Relaxed surfaces of Sc4O (Cmce)

Miller indices refer to the conventional cell with roughly a = 6.5 Å, b = 11.5 Å, c = 5.2 Å. A slab's termination, or an adsorbate's site, needn't be the most stable one. Unless it was free, the lattice is the bulk crystal's, which may come from another functional.

A (041) slab (10 O and 40 Sc atoms, net moment 18.6 μB), relaxed in r2SCAN with the first 19 atoms held:
50
Lattice="6.3997 0 0 3.1999 12.0447 0 0 0 26.4731" pbc="T T F"
O 6.4 10.069 11.491
Sc 6.4 0.248 12.471
Sc 6.4 11.995 12.631
Sc 4.8 6.182 12.665
Sc 8 6.182 12.665
O 3.2 7.732 12.746
Sc 4.8 9.281 12.828
Sc 8 9.281 12.828
Sc 6.4 3.469 12.862
Sc 3.2 3.171 13.021
O 6.4 5.395 14.002
Sc 3.2 7.619 14.982
Sc 6.4 7.322 15.142
Sc 1.6 1.509 15.175
Sc 4.8 1.509 15.175
O 3.2 3.058 15.257
Sc 1.6 4.608 15.339
Sc 4.8 4.608 15.339
Sc 3.2 10.84 15.373
Sc 6.4 9.436 7.57
Sc 1.577 3.455 7.731
Sc 4.822 3.455 7.731
O 6.4 4.942 7.661
Sc 3.2 9.292 7.676
Sc 3.2 0.729 7.919
Sc 4.844 6.527 7.946
Sc 7.955 6.527 7.946
Sc 6.4 0.508 8.038
O 3.2 2.675 8.975
Sc 6.4 4.902 9.993
Sc 3.2 4.657 10.091
Sc 4.803 10.883 10.107
Sc 7.997 10.883 10.107
O 6.4 0.388 10.256
Sc 1.599 1.928 10.324
Sc 4.8 1.928 10.324
Sc 6.4 8.127 10.371
Sc 3.2 7.893 10.479
Sc 6.4 10.559 15.481
O 6.4 0.753 16.5
O 3.2 8.069 17.078
Sc 3.2 2.917 17.448
Sc 6.4 2.686 17.574
Sc 4.887 9.002 17.577
Sc 7.912 9.002 17.577
Sc 3.2 6.161 17.773
Sc 4.822 12.035 17.765
Sc 7.978 12.035 17.765
O 6.4 10.56 17.868
Sc 6.4 5.939 17.956

A (010) slab (4 O and 16 Sc atoms, net moment 4.9 μB), relaxed in r2SCAN:
20
Lattice="5.3053 0 0 0 6.3997 0 0 0 24.4319" pbc="T T F"
Sc 1.226 0 7.52
Sc 1.426 3.2 7.52
Sc 3.979 1.6 8.615
Sc 3.979 4.8 8.615
O 5.3 0 9.349
O 2.658 3.2 9.349
Sc 1.326 1.6 10.153
Sc 1.326 4.8 10.153
Sc 4.144 0 11.282
Sc 3.814 3.2 11.282
Sc 1.491 0 13.15
Sc 1.161 3.2 13.15
Sc 3.979 1.6 14.279
Sc 3.979 4.8 14.279
O 2.647 0 15.083
O 0.006 3.2 15.083
Sc 1.326 1.6 15.817
Sc 1.326 4.8 15.817
Sc 3.879 0 16.912
Sc 4.079 3.2 16.912

A (221) slab (10 O and 40 Sc atoms, net moment 17.9 μB), relaxed in r2SCAN with the first 20 atoms held:
50
Lattice="6.5368 0 0 3.1327 11.9885 0 0 0 26.3041" pbc="T T F"
Sc 1.733 3.559 10.863
Sc 4.889 3.738 10.886
Sc 6.456 9.732 10.886
Sc 3.3 9.852 11.02
O 3.404 2.098 11.154
Sc 6.641 6.332 11.288
Sc 1.919 0.458 11.423
Sc 5.075 0.637 11.445
Sc 3.485 6.452 11.423
O 4.97 10.44 12.389
Sc 8.27 8.254 13.333
Sc 3.323 2.439 13.355
Sc 4.889 8.433 13.355
Sc 6.704 2.559 13.49
O 3.404 6.793 13.624
Sc 6.641 11.028 13.758
Sc 1.919 5.153 13.892
Sc 5.075 5.332 13.915
Sc 3.485 11.148 13.892
O 1.838 3.147 14.859
Sc 4.948 10.921 8.509
Sc 6.533 5.115 8.555
Sc 3.304 5.18 8.611
O 6.52 9.439 8.642
Sc 8.011 11.046 8.638
Sc 6.75 1.877 8.817
Sc 3.342 1.898 8.974
Sc 5.055 7.79 9.024
Sc 8.151 7.931 8.984
O 5.078 0.961 9.153
O 4.959 5.757 9.944
Sc 5.134 0.989 15.873
Sc 1.768 1.17 15.887
Sc 3.351 7.132 15.864
Sc 6.701 7.219 15.982
O 3.388 11.501 16.087
Sc 3.486 3.806 16.261
Sc 6.868 3.881 16.346
Sc 8.447 9.835 16.361
Sc 5.069 10.002 16.392
O 8.379 7.808 17.324
Sc 5.205 5.619 18.295
Sc 1.741 5.761 18.253
Sc 3.373 11.736 18.255
Sc 6.681 11.8 18.41
Sc 5.271 2.524 18.642
O 6.804 4.086 18.616
Sc 3.498 8.389 18.635
Sc 1.857 2.611 18.734
Sc 6.825 8.466 18.708

A (110) slab (8 O and 32 Sc atoms, net moment 14.5 μB), relaxed in r2SCAN:
40
Lattice="5.3053 0 0 0 13.0736 0 0 0 26.061" pbc="T T F"
Sc 3.882 11.226 8.256
Sc 3.794 1.697 8.373
Sc 3.985 4.875 8.376
Sc 3.873 8.023 8.489
O 4.588 12.983 8.726
Sc 1.19 0.042 9.347
Sc 1.334 3.223 9.346
Sc 1.265 6.512 9.434
Sc 1.38 9.745 9.382
O 2.629 1.547 10.157
O 2.604 8.1 10.243
Sc 3.897 12.967 10.994
Sc 3.829 6.422 11.126
Sc 3.996 3.084 11.16
Sc 3.992 9.631 11.165
Sc 1.363 1.596 12.051
Sc 1.197 4.762 12.13
Sc 1.343 8.218 12.063
Sc 1.212 11.352 12.143
O 0.005 3.101 13.007
O 5.3 9.701 13.054
Sc 4.093 1.451 13.918
Sc 4.108 8.04 13.931
Sc 3.962 4.585 13.998
Sc 3.942 11.206 14.01
Sc 1.314 3.171 14.896
Sc 1.477 6.38 14.935
Sc 1.309 9.718 14.901
Sc 1.408 12.909 15.067
O 2.701 4.702 15.818
O 2.676 11.255 15.904
Sc 4.04 6.291 16.627
Sc 3.926 3.057 16.679
Sc 3.972 9.579 16.715
Sc 4.115 12.76 16.714
O 0.717 12.893 17.335
Sc 1.432 4.78 17.572
Sc 1.32 7.927 17.685
Sc 1.511 11.105 17.688
Sc 1.423 1.576 17.805

A (221) slab (20 O and 80 Sc atoms, net moment 37.2 μB), relaxed in r2SCAN:
100
Lattice="12.3911 0 0 -3.3053 12.6489 0 0 0 27.2477" pbc="T T F"
Sc 11.035 1.366 8.546
Sc 8.54 10.593 8.54
Sc 4.986 1.298 8.558
O 9.144 2.39 8.629
Sc 10.2 4.33 8.555
Sc 4.262 4.442 8.618
Sc 3.287 7.614 8.552
Sc 9.438 7.617 8.627
O 7.534 8.712 8.647
Sc 2.542 10.737 8.601
Sc 1.892 0.232 8.769
Sc 0.094 6.661 8.835
O 0.571 1.663 8.924
Sc 8.084 0.44 8.95
Sc 7.217 3.388 9.01
Sc 1.089 3.586 8.95
Sc 6.475 6.783 8.971
Sc 5.534 9.715 9.003
Sc -0.634 9.751 8.996
O 5.221 2.981 9.939
O 3.538 9.294 9.924
Sc 0.611 11.86 10.849
Sc 3.28 2.548 10.925
Sc 9.388 2.493 10.937
Sc 2.277 5.549 10.863
Sc 1.562 8.849 10.902
Sc 7.71 8.831 10.941
Sc 8.655 5.565 11.016
Sc 6.99 11.894 11.002
O 1.261 3.498 11.1
Sc 0.198 1.551 11.217
O -0.428 9.856 11.159
Sc 6.218 1.506 11.288
Sc -0.757 4.585 11.338
Sc 4.543 7.83 11.277
Sc 5.501 4.626 11.391
Sc -1.455 7.884 11.371
Sc -2.42 10.898 11.36
Sc 3.819 10.937 11.379
O 9.713 4.14 12.445
O 8.043 10.491 12.448
Sc 1.503 3.663 13.339
Sc -0.148 10.038 13.345
Sc 8.441 0.398 13.364
Sc 7.76 3.725 13.391
Sc 6.8 6.724 13.363
Sc 6.092 10.06 13.388
Sc 2.454 0.464 13.458
Sc 0.835 6.76 13.451
O 5.79 4.751 13.628
O 4.118 11.07 13.62
Sc 10.759 2.709 13.79
Sc 9.073 9.061 13.796
Sc 4.773 2.774 13.884
Sc 3.816 5.761 13.86
Sc 10.056 5.783 13.903
Sc 3.109 9.098 13.885
Sc 2.148 12.097 13.856
Sc 8.406 12.158 13.909
O 1.865 5.33 14.799
O 0.195 11.682 14.803
Sc -0.062 4.923 15.888
Sc 6.09 4.885 15.869
Sc -1.028 7.938 15.876
Sc -1.726 11.236 15.91
Sc 4.407 11.195 15.857
Sc 0.625 1.622 16.03
Sc 6.996 1.666 15.959
Sc 5.365 7.992 15.97
O 10.336 5.966 16.089
O 8.648 12.323 16.147
Sc 2.919 3.928 16.246
Sc 1.254 10.257 16.231
Sc 9.934 0.624 16.322
Sc 3.826 0.679 16.31
Sc 2.199 6.99 16.307
Sc 8.346 6.972 16.345
Sc 9.297 3.961 16.398
Sc 7.631 10.272 16.385
O 7.993 0.191 17.309
O 6.37 6.527 17.323
Sc 4.375 6.106 18.245
Sc 2.692 12.434 18.238
O 0.252 1.509 18.323
Sc 5.129 2.733 18.298
Sc 10.542 6.07 18.252
Sc 3.434 9.038 18.277
Sc 8.82 12.236 18.298
Sc 9.815 9.16 18.412
Sc 11.322 2.941 18.479
O 4.069 0.783 18.618
Sc 7.366 5.084 18.647
O 2.374 7.109 18.6
Sc 0.471 8.204 18.621
Sc 5.647 11.379 18.629
Sc 2.179 1.806 18.701
Sc 8.228 1.874 18.69
Sc 1.368 5.228 18.707
Sc 6.621 8.208 18.696
Sc -0.292 11.491 18.693
